Relaxed crystal structures

Sr2ZrO4 (Cmce), relaxed in r2SCAN+rVV10:
{"group": "Cmce", "cell": {"a": 5.766, "b": 12.565, "c": 5.905}, "sites": [["Zr", "4a", 0, 0, 0], ["Sr", "8f", 0, 0.3517, 0.0145], ["O", "8e", 0.25, 0.0204, 0.25], ["O", "8f", 0, 0.1645, -0.0635]]}

ZrTeO4 (P21/c), relaxed in r2SCAN+rVV10:
{"group": "P2_1/c", "cell": {"a": 11.836, "b": 5.133, "c": 5.421, "beta": 107.95}, "sites": [["Zr", "4e", 0.1012, 0.0275, 0.3103], ["Te", "4e", 0.3511, 0.4984, 0.6572], ["O", "4e", 0.0186, 0.756, 0.4978], ["O", "4e", 0.1914, 0.3519, 0.5225], ["O", "4e", 0.254, 0.8337, 0.3962], ["O", "4e", 0.3948, 0.3118, 0.3791]]}

Zr2TeO6 (C2/c), relaxed in r2SCAN+rVV10:
{"group": "C2/c", "cell": {"a": 16.81, "b": 5.308, "c": 5.288, "beta": 105.24}, "sites": [["Zr", "8f", 0.3178, 0.7912, 0.299], ["Te", "4e", 0.5, 0.1629, 0.75], ["O", "8f", 0.2666, 0.5104, 0.5017], ["O", "8f", 0.3774, 0.1132, 0.4858], ["O", "8f", 0.4353, 0.3662, 0.91]]}

Zr4Te3 (C2/m), relaxed in r2SCAN+rVV10:
{"group": "I2/m", "cell": {"a": 18.385, "b": 3.839, "c": 10.482, "beta": 95.73}, "sites": [["Zr", "4i", 0.0935, 0, -0.0188], ["Zr", "4i", 0.0184, 0.5, 0.1716], ["Zr", "4i", 0.2109, 0.5, 0.132], ["Zr", "4i", 0.1755, 0.5, -0.21], ["Te", "4i", 0.1317, 0, 0.2753], ["Te", "4i", 0.0665, 0, -0.3157], ["Te", "4i", 0.2611, 0, -0.0505]]}

Zr4Te3 (C2/m), relaxed in r2SCAN:
{"group": "I2/m", "cell": {"a": 18.412, "b": 3.85, "c": 10.663, "beta": 95.54}, "sites": [["Zr", "4i", 0.0945, 0, -0.0186], ["Zr", "4i", 0.0183, 0.5, 0.1674], ["Zr", "4i", 0.2122, 0.5, 0.1297], ["Zr", "4i", 0.1764, 0.5, -0.2083], ["Te", "4i", 0.1324, 0, 0.2696], ["Te", "4i", 0.0667, 0, -0.309], ["Te", "4i", 0.2622, 0, -0.0515]]}

Zr11Te8 (C2/m), relaxed in r2SCAN+rVV10:
{"group": "I2/m", "cell": {"a": 25.873, "b": 3.814, "c": 10.403, "beta": 97.45}, "sites": [["Zr", "2a", 0, 0, 0], ["Zr", "4i", 0.1375, 0, -0.0269], ["Zr", "4i", 0.0847, 0.5, 0.1586], ["Zr", "4i", 0.0576, 0.5, -0.1861], ["Zr", "4i", 0.2219, 0.5, 0.1306], ["Zr", "4i", 0.1964, 0.5, -0.2149], ["Te", "4i", 0.0236, 0, 0.2953], ["Te", "4i", 0.1652, 0, 0.2715], ["Te", "4i", 0.1181, 0, -0.3273], ["Te", "4i", 0.2577, 0, -0.0498]]}

Zr7Te5 (C2/m), relaxed in r2SCAN+rVV10:
{"group": "I2/m", "cell": {"a": 33.373, "b": 3.804, "c": 10.316, "beta": 98.53}, "sites": [["Zr", "4i", 0.0546, 0, -0.0107], ["Zr", "4i", 0.1617, 0, -0.0325], ["Zr", "4i", 0.0108, 0.5, 0.1741], ["Zr", "4i", 0.121, 0.5, 0.1528], ["Zr", "4i", 0.0995, 0.5, -0.1964], ["Zr", "4i", 0.2279, 0.5, 0.1304], ["Zr", "4i", 0.2075, 0.5, -0.2187], ["Te", "4i", 0.0737, 0, 0.2881], ["Te", "4i", 0.0363, 0, -0.3097], ["Te", "4i", 0.1838, 0, 0.2696], ["Te", "4i", 0.1467, 0, -0.3362], ["Te", "4i", 0.2553, 0, -0.05]]}

Sr12O11 (P4/mmm), relaxed in r2SCAN+rVV10:
{"group": "P4/mmm", "cell": {"a": 3.652, "c": 31.035}, "sites": [["Sr", "1a", 0, 0, 0], ["Sr", "2h", 0.5, 0.5, 0.0879], ["O", "2g", 0, 0, 0.086], ["Sr", "2g", 0, 0, 0.1698], ["O", "2h", 0.5, 0.5, 0.1693], ["Sr", "2h", 0.5, 0.5, 0.2524], ["O", "2g", 0, 0, 0.2519], ["Sr", "2g", 0, 0, 0.3349], ["O", "2h", 0.5, 0.5, 0.3346], ["Sr", "2h", 0.5, 0.5, 0.4174], ["O", "2g", 0, 0, 0.4173], ["Sr", "1b", 0, 0, 0.5], ["O", "1d", 0.5, 0.5, 0.5]]}

Zr11Te8 (P2/m), relaxed in r2SCAN+rVV10:
{"group": "P2/m", "cell": {"a": 25.794, "b": 3.816, "c": 10.492, "beta": 97.32}, "sites": [["Zr", "1a", 0, 0, 0], ["Zr", "2m", 0.1407, 0, -0.0296], ["Zr", "2m", 0.2796, 0, -0.0581], ["Zr", "2n", 0.085, 0.5, 0.1552], ["Zr", "2n", 0.0567, 0.5, -0.1856], ["Zr", "2n", 0.2265, 0.5, 0.125], ["Zr", "2n", 0.199, 0.5, -0.2149], ["Zr", "2n", 0.3649, 0.5, 0.0973], ["Zr", "2n", 0.3387, 0.5, -0.2421], ["Zr", "1h", 0.5, 0.5, 0.5], ["Zr", "2m", 0.5809, 0, 0.66], ["Zr", "2m", 0.5546, 0, 0.3191], ["Te", "2m", 0.0245, 0, 0.2919], ["Te", "2m", 0.166, 0, 0.2625], ["Te", "2m", 0.1175, 0, -0.3218], ["Te", "2m", 0.3072, 0, 0.2359], ["Te", "2m", 0.2602, 0, -0.3543], ["Te", "2m", 0.4011, 0, -0.0804], ["Te", "2n", 0.5229, 0.5, 0.7993], ["Te", "2n", 0.6181, 0.5, 0.481]]}

Zr11Te8 (P2/m), relaxed in r2SCAN+rVV10:
{"group": "P2/m", "cell": {"a": 10.753, "b": 3.835, "c": 11.083, "beta": 92.98}, "sites": [["Zr", "1a", 0, 0, 0], ["Zr", "1h", 0.5, 0.5, 0.5], ["Zr", "1c", 0, 0, 0.5], ["Zr", "2n", 0.2033, 0.5, 0.1118], ["Zr", "2n", -0.1242, 0.5, 0.2165], ["Zr", "2m", 0.3215, 0, 0.3602], ["Zr", "2m", 0.6484, 0, 0.3199], ["Te", "2m", 0.0756, 0, 0.2569], ["Te", "2m", 0.2754, 0, -0.0702], ["Te", "2n", 0.5395, 0.5, 0.7811], ["Te", "2n", 0.2133, 0.5, 0.5276]]}
